Relaxed structures: Cu3Ir on amorphous ZrO2

The learned potential PET-MAD made the oxide and the electrode by melting and quenching. DFT then relaxed the atoms toward forces of 0.1 eV/Å.

A periodic stack of oxide and electrode (Cu74Ir24O84Zr42), relaxed in r2SCAN:
224
Lattice="10.5 0 0 0 10.5 0 0 0 26.563" pbc="T T T"
Zr 9.202 10.485 0.219
Zr 1.631 2.412 0.277
Zr 7.05 2.736 0.455
O 0.317 9.227 0.543
Zr 9.276 5.434 0.694
O 2.836 3.883 0.94
O 3.148 6.429 1.128
O 2.757 8.968 1.112
O 5.341 9.598 1.061
O 0.459 6.463 1.159
O 2.839 1.103 1.328
O 0.173 1.254 1.289
O 0.298 3.848 1.27
O 5.509 1.652 1.451
O 5.505 4.318 1.453
O 5.713 7.106 1.475
O 8.048 9.175 1.648
O 8.155 1.27 1.694
O 8.228 3.954 1.758
Zr 1.439 10.256 2.146
Zr 1.778 5.135 2.249
O 8.458 6.453 2.27
Zr 4.041 8.034 2.416
Zr 6.599 10.466 2.491
Zr 9.769 2.531 2.772
Zr 6.571 5.751 2.811
Zr 4.976 2.927 3.092
O 0.109 9.067 3.286
O 2.373 6.88 3.436
Zr 8.791 8.142 3.381
O 3.213 4.296 3.595
O 5.139 9.329 3.619
O 0.9 1.523 3.746
O 2.597 9.55 3.698
O 6.353 1.542 3.785
O 0.434 4.267 3.805
O 4.896 6.709 3.789
O 6.002 4.297 4.148
O 3.744 1.716 4.176
O 7.262 7.093 4.335
O 7.62 9.647 4.274
O 8.984 1.836 4.507
O 9.986 7.009 4.753
Zr 1.261 8.046 4.792
Zr 2.274 2.977 5.014
Zr 3.629 5.891 5.199
Zr 5.85 8.184 5.261
Zr 3.581 10.447 5.282
Zr 7.269 0.914 5.54
Zr 10.164 5.116 5.694
O 3.596 8.22 5.655
Zr 0.057 1.081 5.785
O 1.671 6.084 5.769
O 0.772 9.644 5.906
O 5.521 10.232 6.003
O 2.255 1.23 6.113
O 3.616 4.073 6.139
O 8.284 4.879 6.08
O 0.485 3.155 6.152
O 6.496 2.528 6.335
O 5.419 6.365 6.299
O 8.891 0.446 6.702
Zr 6.403 4.51 6.666
Cu 1.748 6.403 7.694
Cu 3.472 8.259 7.664
Cu 1.026 8.915 7.66
Cu 5.995 7.415 8.139
Cu 6.883 2.045 8.176
Cu 0.483 3.906 8.201
Cu 3.316 3.929 8.193
Cu 5.642 10.155 8.419
Cu 8.392 10.453 8.51
Cu 10.165 6.088 8.875
Cu 8.46 4.241 8.991
Cu 3.035 10.32 9.027
Cu 3.991 6.119 9.074
Ir 5.791 4.193 9.197
Ir 4.591 1.95 9.394
Cu 9.65 2.028 9.392
Ir 1.914 2.19 9.472
Cu 0.596 10.419 9.495
Ir 1.872 7.925 9.704
Cu 9.7 8.432 9.651
Cu 1.854 5.247 9.825
Cu 4.474 8.446 9.857
Ir 7.118 8.705 10.034
Cu 7.117 2.017 10.431
Cu 5.941 6.438 10.487
Cu 8.428 6.529 10.551
Cu 0.127 3.831 10.667
Cu 3.58 3.912 10.818
Cu 5.558 0.033 10.984
Ir 8.866 0.094 10.963
Cu 7.338 4.428 11.131
Cu 0.314 6.671 11.205
Ir 3.223 1.074 11.348
Cu 3.369 6.592 11.492
Ir 0.614 1.358 11.584
Cu 2.982 9.143 11.689
Cu 0.454 9.212 11.753
Cu 8.914 2.571 11.984
Cu 5.249 2.543 12.151
Ir 5.349 8.236 12.235
Cu 1.68 4.955 12.382
Cu 5.168 5.069 12.379
Ir 9.413 5.041 12.511
Ir 7.755 9.05 12.612
Cu 7.17 1.098 12.763
Cu 7.215 6.496 12.792
Cu 2.72 2.802 12.969
Cu 1.616 7.581 13.117
Cu 9.612 7.511 13.196
Cu 4.703 0.314 13.319
Cu 9.675 0.165 13.461
Cu 0.244 3.035 13.511
Ir 7.143 3.782 13.543
Ir 1.895 0.255 13.566
Ir 3.494 6.029 14.068
Ir 3.653 8.664 14.18
Cu 4.548 3.777 14.422
Cu 0.558 5.773 14.398
Cu 6.166 8.255 14.618
Cu 5.938 1.901 14.764
Ir 8.583 5.614 14.848
Cu 7.322 10.368 14.837
Ir 8.646 1.988 14.925
Cu 2.063 3.973 14.905
Cu 5.948 5.73 14.861
Cu 0.326 9.042 14.863
Cu 3.31 1.774 15.189
Cu 8.487 8.308 15.173
Ir 0.598 1.383 15.496
Cu 10.24 3.814 15.81
Ir 1.994 7.323 15.801
Ir 4.942 10.376 15.884
Ir 2.407 9.958 16.146
Ir 7.306 3.782 16.206
Cu 10.017 6.979 16.387
Ir 4.563 7.465 16.371
Cu 3.436 5.096 16.507
Cu 7.304 6.768 16.68
Ir 9.162 10.429 16.662
Cu 4.93 2.89 16.833
Cu 6.89 1.317 16.992
Cu 2.005 2.955 17.117
Cu 6.739 9.151 17.061
Cu 1.125 5.284 17.153
Cu 5.6 5.161 17.389
Cu 9.189 2.361 17.518
Cu 9.055 5.04 17.536
Cu 0.623 8.827 17.483
Cu 3.528 1.169 17.656
Cu 0.883 0.805 17.888
Cu 8.751 8.339 18.069
Cu 2.709 7.154 18.204
Cu 4.348 9.293 18.175
Cu 5.748 7.243 18.48
Cu 7.246 3.651 18.65
Cu 3.736 3.99 18.66
Cu 0.016 6.849 18.707
Cu 7.805 0.024 18.822
O 1.423 0.275 19.695
O 6.644 6.739 20.104
O 2.401 7.145 20.184
O 4.275 9.698 20.223
O 0.997 3.797 20.402
O 10.295 6.028 20.414
O 6.664 0.254 20.509
O 3.957 4.749 20.529
Zr 2.318 9.093 20.473
O 7.417 3.955 20.623
Zr 0.989 1.821 20.824
O 9.466 2.231 20.774
Zr 6.142 8.595 20.793
Zr 9.405 4.356 21.128
Zr 2.081 5.335 21.1
Zr 5.759 5.299 21.172
Zr 7.583 1.819 21.379
O 2.92 1.839 21.565
Zr 4.596 0.694 21.718
Zr 9.77 7.507 21.733
O 8.003 8.52 21.663
O 0.611 9.071 21.667
O 5.682 2.438 21.85
O 4.919 7.248 21.974
O 8.638 5.862 22.499
O 3.026 9.558 22.509
O 1.006 6.433 22.626
O 5.758 9.637 22.692
O 8.491 0.608 22.834
O 10.232 3.713 22.849
O 0.87 1.21 22.891
O 2.389 4.266 22.895
O 6.009 4.957 23.145
O 7.788 2.896 23.326
O 4.383 1.398 23.65
Zr 7.852 9.353 23.602
Zr 0.938 9.649 23.634
Zr 2.602 2.366 23.661
Zr 4.351 8.275 23.701
O 9.703 8.406 23.698
Zr 5.787 2.993 23.962
Zr 9.571 2.079 24.053
Zr 0.85 5.083 24.118
O 6.763 7.637 24.154
Zr 7.601 5.734 24.341
O 2.178 8.479 24.723
O 10.215 0.225 24.939
O 4.001 3.666 24.948
O 0.968 3.05 24.967
O 9.546 5.201 25.178
O 4.908 9.469 25.209
O 2.606 1.146 25.423
O 4.732 6.857 25.404
O 6.688 4.227 25.544
O 2.098 5.819 25.482
O 5.986 1.661 25.584
O 7.702 9.639 25.639
O 8.716 2.073 25.904
O 7.768 6.599 26.278
Zr 6.339 8.128 26.324
Zr 4.414 0.576 26.364
Zr 4.198 5.126 26.354
Zr 1.737 7.635 26.556

A periodic stack of oxide and electrode (Cu74Ir24O84Zr42), relaxed in r2SCAN:
224
Lattice="10.5 0 0 0 10.5 0 0 0 27.0887" pbc="T T T"
Zr 6.595 8.592 0.07
Zr 3.976 0.109 0.448
Zr 7.93 1.963 0.449
O 0.128 5.542 0.525
Zr 3.618 3.499 0.601
O 7.292 0.04 0.781
O 5.869 6.682 0.873
O 1.728 2.758 1.23
O 7.043 3.793 1.19
Zr 9.699 7.096 1.198
O 4.919 9.011 1.344
O 9.598 2.997 1.42
O 2.112 10.289 1.36
O 10.125 0.441 1.738
O 4.573 1.648 1.768
O 2.471 7.509 1.768
O 7.977 8.303 1.788
O 4.026 4.873 2.033
Zr 4.34 7.213 2.27
O 8.654 5.746 2.502
Zr 8.348 10.114 2.544
O 7.657 1.731 2.641
Zr 0.731 2.031 2.791
Zr 8.124 3.775 2.977
Zr 1.699 8.923 2.99
O 10.321 7.861 3.059
Zr 5.661 1.367 3.603
O 3.6 8.781 3.722
O 6.603 10.092 3.726
O 1.27 0.349 3.889
O 2.474 2.984 3.94
O 9.986 3.246 3.895
O 6.05 3.46 3.933
Zr 3.952 4.455 4.029
O 5.238 6.372 4.04
O 2.654 5.904 4.321
Zr 8.945 6.712 4.295
O 9.153 10.261 4.44
O 4.1 0.9 4.868
O 8.151 4.766 4.878
O 7.622 7.824 5.274
O 1.434 8.585 5.28
O 6.767 1.486 5.537
O 10.366 6.054 5.487
Zr 3.568 9.502 5.643
Zr 7.456 10.084 5.722
Zr 5.7 7.107 5.84
Zr 0.317 10.401 5.772
O 0.516 1.968 5.94
Zr 2.642 2.21 5.88
O 4.34 3.502 5.922
Zr 10.101 3.885 5.859
Zr 1.863 6.482 6.016
Zr 6.672 3.54 6.083
O 5.576 9.224 6.167
O 1.621 4.34 6.337
O 3.7 7.46 6.316
O 2.281 0.249 6.608
O 6.135 5.434 6.769
O 8.533 3.204 6.904
O 9.167 10 6.879
Cu 4.291 3.134 7.972
Cu 1.507 4.493 8.335
Cu 9.45 2.755 8.635
Cu 5.325 5.242 8.639
Cu 0.787 6.84 8.599
Cu 5.813 0.501 8.699
Cu 9.341 9.701 8.717
Cu 4.647 8.702 8.94
Cu 2.296 2.135 9.043
Cu 6.63 2.878 9.011
Cu 3.099 6.592 9.294
Cu 9.792 5.082 9.38
Cu 2.85 10.312 9.566
Cu 7.523 5.817 9.721
Cu 7.016 9.04 9.735
Cu 7.976 0.965 9.849
Cu 9.357 7.425 9.925
Cu 0.938 8.757 9.949
Cu 4.578 2.049 10.077
Cu 0.546 0.805 10.221
Ir 3.204 4.21 10.179
Ir 0.602 3.286 10.516
Ir 5.423 6.941 10.53
Cu 8.387 3.47 10.71
Cu 5.914 4.339 10.837
Cu 4.931 10.213 10.837
Cu 1.071 6.076 10.932
Cu 3.153 8.377 11.037
Ir 9.282 9.676 11.133
Cu 2.908 1.131 11.638
Cu 6.543 2.064 11.631
Cu 8.958 5.55 11.733
Ir 7.589 7.671 11.798
Cu 7.027 10.211 12.019
Cu 8.989 1.565 12.072
Ir 3.572 6.003 12.128
Cu 4.47 3.167 12.295
Ir 1.175 9.728 12.277
Ir 2.068 3.943 12.487
Ir 10.067 7.674 12.572
Cu 5.188 8.475 12.582
Cu 0.818 1.675 12.752
Ir 6.1 5.878 12.848
Cu 10.111 3.868 12.894
Cu 5.003 0.728 13.088
Ir 7.624 3.777 13.294
Cu 2.939 8.053 13.485
Ir 1.296 6.117 13.551
Ir 9.458 10.097 13.805
Cu 7.361 1.136 13.933
Cu 2.962 10.323 13.892
Cu 7.257 8.864 14.008
Ir 2.954 2.248 14.127
Ir 8.292 6.459 14.231
Cu 3.853 4.619 14.319
Cu 9.595 2.11 14.455
Cu 5.513 2.68 14.456
Cu 4.681 6.88 14.635
Ir 0.79 8.483 14.717
Cu 5.032 9.351 14.804
Cu 1.187 4.006 14.98
Cu 1.037 0.65 15.1
Cu 9.215 4.284 15.347
Ir 6.364 4.957 15.344
Cu 2.554 6.627 15.668
Cu 4.346 0.878 15.831
Cu 7.654 2.491 15.924
Ir 8.919 8.459 16.018
Cu 7.043 10.298 15.978
Ir 0.062 6.359 16.051
Ir 6.395 7.736 16.2
Ir 2.922 9.156 16.179
Cu 9.349 0.599 16.279
Cu 2.989 2.85 16.543
Cu 0.397 2.498 16.756
Cu 5.478 2.89 16.841
Ir 4.189 5.052 16.769
Ir 8.163 6.048 16.914
Cu 1.67 4.798 17.236
Ir 0.531 9.261 17.228
Cu 2.11 0.779 17.307
Cu 4.206 7.464 17.492
Cu 5.2 9.679 17.459
Cu 9.815 4.407 17.806
Cu 6.721 1.148 17.942
Cu 1.744 7.241 17.931
Cu 7.384 3.905 17.983
Cu 5.989 5.886 18.219
Cu 8.586 9.962 18.188
Cu 4.212 1.328 18.28
Cu 8.927 2.108 18.265
Cu 9.711 7.374 18.451
Cu 7.071 8.079 18.535
Cu 1.988 2.849 18.749
Cu 2.954 9.441 18.679
Cu 0.231 0.687 18.77
Cu 4.711 3.709 18.936
Cu 3.292 5.656 18.96
O 2.035 6.511 20.162
O 1.073 3.619 20.365
O 7.069 8.495 20.396
O 9.646 6.723 20.491
O 3.214 9.346 20.613
O 0.608 0.575 20.756
O 5.108 3.436 20.79
O 8.066 1.993 20.964
Zr 7.419 10.421 20.961
O 5.57 0.504 21.057
Zr 10.112 2.332 21.08
Zr 0.521 5.392 21.078
Zr 3.092 7.539 21.495
Zr 6.883 3.551 21.691
Zr 8.132 7.323 21.672
Zr 3.811 0.33 21.887
O 9.031 9.223 21.934
O 4.452 6.135 21.96
O 2.888 2.117 22.079
Zr 3.603 4.006 22.09
O 9.641 4.14 22.112
O 7.299 5.457 22.165
Zr 0.333 9.978 22.376
O 1.931 5.324 22.569
O 1.474 8.189 22.583
O 9.969 1.348 22.967
O 6.594 7.933 22.997
O 7.215 0.184 23.124
O 4.138 8.989 23.136
O 5.363 4.002 23.186
O 2.132 0.031 23.374
O 7.644 2.907 23.601
O 9.136 6.717 23.648
Zr 5.588 6.385 23.737
O 4.678 1.075 23.868
Zr 8.78 4.638 24.081
O 3.146 3.618 24.172
Zr 5.905 9.533 24.234
Zr 8.579 0.892 24.444
O 3.503 6.785 24.417
Zr 2.416 8.607 24.455
Zr 2.619 1.654 24.555
O 10.344 9.785 24.551
Zr 1.994 5.404 24.736
O 0.2 4.437 24.805
O 6.923 5.263 24.838
Zr 5.532 2.787 24.851
O 1.026 7.25 25.094
Zr 9.464 8.034 25.167
O 7.848 9.399 25.299
O 5.799 7.672 25.381
O 6.955 1.719 25.721
O 1.172 1.877 25.852
O 2.488 10.029 25.943
O 5.294 9.99 26.12
O 3.922 1.905 26.24
O 8.647 3.955 26.175
O 9.391 1.172 26.338
O 5.181 4.143 26.387
O 2.313 4.511 26.526
O 8.304 6.958 26.639
Zr 0.593 0.07 26.935
Zr 0.221 3.725 26.874
Zr 6.909 5.266 26.901
O 10.315 8.688 27.062

A periodic stack of oxide and electrode (Cu74Ir24O84Zr42), relaxed in r2SCAN:
224
Lattice="10.5 0 0 0 10.5 0 0 0 26.1446" pbc="T T T"
Zr 2.289 5.609 0.112
Zr 8.273 9.185 0.061
O 4.405 10.165 0.077
Zr 8.007 2.374 0.17
O 4.075 2.988 0.243
O 0.932 0.647 0.518
O 6.14 1.58 0.764
Zr 2.168 2.384 0.785
O 6.813 4.38 0.823
Zr 2.597 9.505 0.821
O 8.626 0.567 0.851
O 4.427 5.899 0.906
O 7.925 6.716 1.244
O 6.605 9.064 1.243
O 2.229 7.433 1.254
O 2.335 4.295 1.748
O 0.072 5.915 1.707
Zr 5.181 3.744 1.818
O 3.231 0.87 1.897
Zr 8.78 4.921 1.934
O 9.404 8.962 1.851
Zr 5.334 0.13 2.09
Zr 10.028 0.611 2.248
O 8.67 2.693 2.158
O 4.038 8.902 2.409
O 1.008 2.122 2.593
Zr 0.388 7.586 2.677
Zr 3.901 6.927 2.797
O 1.208 9.706 2.763
O 5.968 6.88 2.94
O 5.288 2.135 3.029
Zr 7.499 8.188 2.957
O 7.319 4.509 3.537
O 4.538 4.712 3.462
O 6.79 10.108 3.475
Zr 1.462 4.244 3.716
O 9.985 4.244 3.725
O 1.917 6.568 3.734
Zr 2.3 0.786 3.798
O 9.253 7.314 3.826
O 9.522 1.017 4.176
O 2.737 2.711 4.336
Zr 8.425 2.891 4.343
O 4.072 0.349 4.616
Zr 6.101 5.826 4.8
O 4.215 6.862 4.891
Zr 4.737 2.655 4.976
O 7.038 8.053 5.037
O 6.804 1.8 5.192
O 1.755 4.801 5.634
Zr 6.811 10.242 5.557
O 1.524 0.351 5.682
O 5.495 4.245 5.917
O 7.893 5.737 5.893
Zr 2.371 6.765 5.888
O 0.435 7.428 6.044
Zr 8.887 7.498 6.046
O 8.8 9.728 6.008
O 9.427 2.74 6.128
Zr 10.106 0.861 6.336
Zr 3.419 10.382 6.676
O 4.147 1.887 6.78
O 5.361 9.811 6.79
O 2.995 8.432 6.878
Cu 0.882 4.679 7.345
Cu 5.947 3.413 7.697
Cu 7.148 5.879 7.652
Cu 8.473 2.97 7.911
Cu 0.34 7.11 8.092
Ir 8.304 10.359 8.069
Cu 3.002 3.535 8.535
Cu 4.059 7.792 8.509
Cu 9.267 5.224 8.634
Cu 4.737 5.397 8.573
Cu 1.638 1.132 8.701
Cu 4.536 1.633 8.713
Cu 0.15 9.53 8.736
Cu 5.854 9.677 8.727
Cu 2.412 5.842 8.832
Ir 8.487 7.929 8.83
Cu 0.728 3.466 9.349
Ir 9.764 1.343 9.494
Ir 7.08 1.648 9.647
Cu 3.377 10.117 9.605
Ir 6.903 4.412 9.72
Ir 6.331 7.004 9.712
Cu 1.894 8.074 9.796
Cu 0.439 5.853 10.153
Cu 4.626 3.649 10.386
Cu 2.802 2.027 10.544
Ir 9.037 3.537 10.643
Cu 8.113 9.907 10.593
Cu 3.907 6.538 10.715
Cu 1.089 10.328 10.816
Ir 10.086 8.232 10.908
Ir 8.475 6.105 11.041
Ir 5.068 0.897 11.08
Cu 2.295 4.396 11.084
Ir 5.492 8.838 11.086
Ir 0.518 2.235 11.683
Ir 3.148 8.921 11.845
Cu 6.489 2.849 11.928
Ir 5.964 5.491 11.907
Cu 8.542 1.43 12.086
Ir 1.774 6.804 12.107
Ir 10.476 4.703 12.431
Cu 4.091 2.755 12.61
Ir 2.512 0.745 12.729
Cu 7.283 7.681 12.655
Ir 6.652 10.238 12.771
Cu 7.958 4.372 13.028
Cu 3.651 5.298 12.951
Ir 9.028 9.504 13.051
Ir 9.886 7.087 13.228
Cu 4.904 7.469 13.181
Cu 1.01 9.022 13.156
Cu 1.884 3.347 13.468
Ir 0.131 0.797 13.681
Cu 5.534 4.074 13.982
Cu 4.313 9.838 14.02
Cu 5.736 1.56 14.243
Cu 9.714 2.946 14.248
Cu 2.801 7.862 14.346
Ir 1.433 5.725 14.453
Cu 6.702 6.082 14.522
Cu 8.222 1.049 14.708
Cu 3.246 1.95 14.833
Ir 9.441 5.265 14.887
Cu 8.386 7.719 15.099
Cu 3.428 4.374 15.174
Ir 6.626 9.615 15.248
Cu 1.901 10.276 15.183
Cu 7.416 3.412 15.291
Cu 4.894 7.716 15.587
Cu 9.743 9.652 15.556
Cu 0.814 7.788 15.825
Cu 1.201 3.476 15.869
Cu 4.284 0.378 16.216
Cu 10.495 1.377 16.168
Cu 5.066 3.013 16.203
Cu 2.889 6.334 16.437
Cu 6.594 1.222 16.62
Cu 5.306 5.406 16.613
Cu 7.953 5.571 16.707
Cu 2.991 8.793 16.743
Cu 9.34 3.495 16.768
Cu 0.489 5.531 16.979
Cu 6.848 7.659 16.95
Cu 2.223 1.393 17.127
Cu 9.446 7.594 17.344
Cu 0.797 9.749 17.449
Cu 8.041 9.773 17.397
Cu 2.989 3.953 17.547
Cu 5.484 9.512 17.64
Cu 6.902 3.587 17.738
Cu 4.377 1.836 18.147
Cu 4.404 7.382 18.07
Cu 0.658 2.945 18.246
Cu 1.505 7.432 18.27
Cu 9.256 5.367 18.65
Cu 6.746 5.921 18.617
Cu 3.295 10.078 18.716
Zr 6.75 1.115 19.314
O 8.322 10.388 19.26
O 7.86 2.779 19.365
O 2.857 4.456 19.575
O 5.205 6.429 19.69
O 5.072 2.396 20.029
Zr 4.746 4.459 20.046
O 1.575 6.936 20.205
O 0.35 2.948 20.302
O 0.544 9.952 20.253
O 7.838 7.932 20.407
Zr 5.752 8.264 20.446
Zr 1.178 5.001 20.631
O 5.728 10.312 20.593
O 9.575 5.236 20.654
O 2.959 0.051 20.843
Zr 9.14 9.582 20.908
Zr 8.811 3.236 21.021
Zr 1.14 1.232 21.341
Zr 2.002 8.652 21.253
O 7.147 4.76 21.368
O 4.046 8.137 21.584
O 9.4 1.149 21.663
Zr 4.505 1.18 21.692
O 2.822 2.426 21.69
Zr 8.3 6.511 21.814
O 6.853 2.047 21.921
O 10.023 7.947 21.913
O 4.53 4.864 22.039
O 6.308 7.333 22.358
O 7.763 9.73 22.52
O 1.195 4.619 22.618
O 1.123 9.97 22.765
O 2.119 7.379 22.939
O 8.692 3.582 23.087
Zr 6.31 3.863 23.073
Zr 4.067 6.614 23.134
O 0.893 2.068 23.236
O 4.938 0.069 23.384
Zr 8.039 1.107 23.357
O 4.592 2.647 23.442
Zr 2.597 3.294 23.609
O 9.288 6.229 23.578
Zr 6.188 8.921 23.773
Zr 0.355 7.818 23.892
Zr 10.123 4.501 24.334
O 6.246 5.301 24.396
O 3.24 5.221 24.461
Zr 0.755 0.45 24.575
O 6.813 2.438 24.571
O 4.804 7.622 24.67
O 9.753 9.353 24.741
O 9.395 1.602 24.808
O 2.703 1.483 24.941
O 7.059 10.424 24.914
O 7.362 7.791 25.011
Zr 4.954 1.322 25.168
O 0.702 6.25 25.151
O 1.74 9.086 25.215
O 1.361 3.722 25.431
O 9.174 4.154 26.08
Zr 6.269 6.351 26.085

A periodic stack of oxide and electrode (Cu74Ir24O84Zr42), relaxed in r2SCAN:
224
Lattice="10.5 0 0 0 10.5 0 0 0 26.7121" pbc="T T T"
O 2.442 0.14 0.272
Zr 6.803 5.484 0.333
Zr 3.515 7.131 0.337
Zr 8.585 8.882 0.3
Zr 9.749 3.854 0.382
O 1.008 2.529 0.582
O 4.75 8.786 0.579
O 8.41 2.174 0.673
O 1.885 8.135 0.982
Zr 6.334 2.154 1.083
O 4.969 5.944 1.134
O 10.369 10.327 1.111
O 7.157 7.52 1.177
O 0.644 4.942 1.263
O 9.68 7.651 1.441
O 3.024 3.773 1.662
O 8.428 5.101 1.667
O 5.237 0.6 1.805
O 7.798 9.906 1.868
O 6.209 4.021 2.019
Zr 0.87 6.693 2.145
Zr 1.876 9.924 2.233
Zr 5.831 9.16 2.317
Zr 9.18 0.869 2.589
O 2.844 1.251 2.638
Zr 1.477 2.79 2.641
O 2.975 6.445 2.578
O 9.812 2.942 2.675
Zr 4.325 4.771 2.779
Zr 8.206 6.982 2.998
O 7.315 1.858 3.061
O 3.744 9.271 3.19
Zr 8 3.787 3.3
O 0.623 0.788 3.364
O 10.089 6.26 3.616
O 6.186 7.693 3.624
O 1.263 8.379 3.659
O 4.499 3.003 3.911
O 1.748 4.083 4.119
Zr 4.175 0.869 4.165
O 7.534 5.493 4.254
O 6.039 10.286 4.251
Zr 3.327 7.452 4.472
O 9.053 0.555 4.637
O 8.593 8.182 4.593
O 4.381 5.575 4.662
O 8.013 3.187 5.241
O 2.552 0.544 5.266
Zr 10.488 7.548 5.27
Zr 7.254 1.199 5.398
O 1.851 6.593 5.53
Zr 0.56 0.588 5.582
Zr 6.58 8.431 5.596
O 4.521 8.299 5.831
O 5.179 1.733 5.928
Zr 4.616 3.813 5.884
Zr 1.171 4.534 5.961
O 0.506 2.579 6.161
O 9.972 5.702 6.197
O 0.343 9.195 6.342
Zr 7.987 5.079 6.435
O 7.162 10.067 6.622
O 7.212 6.939 6.746
O 2.943 4.225 6.857
O 6.134 4.27 6.957
Cu 9.286 2.335 7.461
Cu 4.083 9.012 7.626
Cu 4.52 1.273 7.785
Cu 1.392 2.207 8.099
Cu 7.1 1.276 8.28
Cu 0.121 8.38 8.251
Cu 10.411 0.361 8.419
Cu 6.347 9.461 8.434
Ir 7.475 3.755 8.601
Cu 2.401 10.484 8.692
Cu 2.549 4.319 8.758
Cu 7.125 7.176 8.754
Cu 2.537 8.085 9.25
Cu 8.569 9.685 9.178
Cu 8.912 5.666 9.27
Cu 10.222 3.7 9.37
Cu 0.951 6.155 9.56
Cu 4.623 10.348 9.681
Cu 8.825 1.735 9.84
Ir 3.341 2.086 9.885
Cu 4.922 7.8 9.857
Cu 5.832 2.577 10.123
Ir 6.027 5.221 10.301
Cu 3.3 6.072 10.288
Cu 0.832 9.368 10.342
Ir 0.882 1.367 10.469
Ir 9.497 7.707 10.455
Cu 6.809 0.508 10.682
Ir 7.083 8.547 10.914
Ir 1.617 3.86 11.01
Ir 8.135 3.859 11.094
Cu 2.859 0.003 11.261
Ir 4.145 3.989 11.356
Ir 9.251 10.395 11.526
Ir 10.196 5.407 11.671
Ir 7.739 6.281 11.902
Cu 3.035 8.121 11.862
Ir 5.055 9.533 12.07
Cu 0.702 7.754 12.21
Ir 10.04 2.409 12.292
Cu 4.843 6.409 12.269
Ir 4.9 1.635 12.469
Cu 7.549 1.926 12.587
Cu 2.271 5.891 12.567
Cu 2.236 1.985 12.741
Cu 0.942 10.219 12.733
Ir 6.241 4.127 12.946
Cu 9.004 8.308 13.093
Cu 7.291 10.157 13.094
Cu 6.498 7.888 13.39
Cu 1.019 4.098 13.575
Cu 8.782 4.345 13.584
Cu 3.164 10.293 13.625
Cu 3.685 3.728 13.81
Cu 10.43 6.283 14.033
Cu 9.438 0.105 14.112
Cu 4.286 7.979 14.127
Ir 1.829 8.011 14.394
Cu 8.043 6.451 14.477
Cu 5.517 5.905 14.63
Cu 5.432 10.308 14.555
Cu 0.459 2.032 14.697
Cu 8.486 2.227 14.837
Ir 5.805 2.291 14.857
Cu 3.037 5.851 14.921
Cu 7.738 8.905 15.199
Cu 1.183 10.323 15.182
Cu 3.094 1.692 15.334
Cu 10.024 8.353 15.52
Cu 9.936 4.148 15.699
Cu 1.903 3.849 15.813
Ir 7.248 4.359 15.763
Ir 3.437 9.483 15.979
Ir 4.458 4.057 16.196
Cu 0.951 6.325 16.186
Ir 7.185 0.62 16.404
Cu 6.814 6.813 16.566
Ir 9.738 0.35 16.664
Cu 9.085 6.176 16.666
Cu 4.317 6.943 16.701
Ir 5.782 9.073 16.795
Cu 4.678 0.935 17.074
Cu 1.462 8.528 17.073
Cu 0.617 2.357 17.18
Cu 8.67 2.647 17.287
Cu 2.032 0.442 17.45
Cu 6.207 2.758 17.498
Cu 2.655 5.336 17.507
Cu 8.373 8.713 17.58
Cu 3.131 2.732 17.896
Cu 0.269 4.742 17.907
Cu 7.48 4.868 18.159
Cu 10.351 7.318 18.328
Cu 4.879 5.003 18.427
Cu 3.746 9.186 18.351
Cu 8.253 0.408 18.746
Cu 5.968 7.554 18.658
Cu 0.036 9.732 18.743
O 0.498 4.201 19.792
O 2.952 2.458 19.977
O 7.835 5.129 20.078
Zr 2.464 4.358 20.316
O 1.998 6.586 20.32
O 3.805 9.166 20.259
O 4.329 5.347 20.36
O 1.03 9.991 20.522
Zr 2.87 0.543 20.63
O 5.829 7.407 20.575
O 7.601 0.059 20.704
O 8.472 2.437 20.864
Zr 9.416 4.257 20.929
Zr 0.444 7.772 21.064
Zr 5.946 9.422 21.068
Zr 9.703 0.528 21.151
Zr 6.279 5.5 21.245
Zr 3.717 7.257 21.156
O 5.148 0.791 21.263
O 0.497 1.918 21.849
O 9.899 6.252 21.815
Zr 6.804 1.848 21.869
O 5.835 3.667 21.926
O 9.721 9.159 22.061
O 2.181 4.326 22.342
O 2.747 0.401 22.543
O 4.511 8.669 22.551
O 2.095 7.609 22.653
O 6.965 8.711 22.788
O 9.522 3.882 22.938
O 4.652 6.128 22.897
O 7.342 5.571 23.082
O 8.369 0.796 23.164
Zr 0.855 3.079 23.421
Zr 2.752 9.343 23.712
Zr 8.663 9.246 23.804
O 6.582 2.412 23.851
Zr 9.37 5.759 23.938
Zr 2.747 5.778 24.043
Zr 5.838 4.338 24.09
Zr 5.618 7.975 24.243
O 0.825 5.063 24.38
O 3.892 4.101 24.523
O 9.62 7.645 24.51
O 1.075 9.937 24.612
O 4.52 9.839 24.743
O 1.943 2.164 24.925
O 3.494 7.557 24.953
Zr 7.97 1.706 25.132
O 9.906 2.497 25.241
O 5.921 6.158 25.302
O 7.255 8.614 25.351
O 9.105 10.418 25.567
O 8.785 5.158 25.812
Zr 0.627 0.751 26.003
O 6.638 3.661 26.044
O 6.503 0.801 26.207
O 2.687 5.489 26.166
Zr 2.839 3.411 26.331
Zr 4.422 0.22 26.511
O 4.423 2.287 26.686
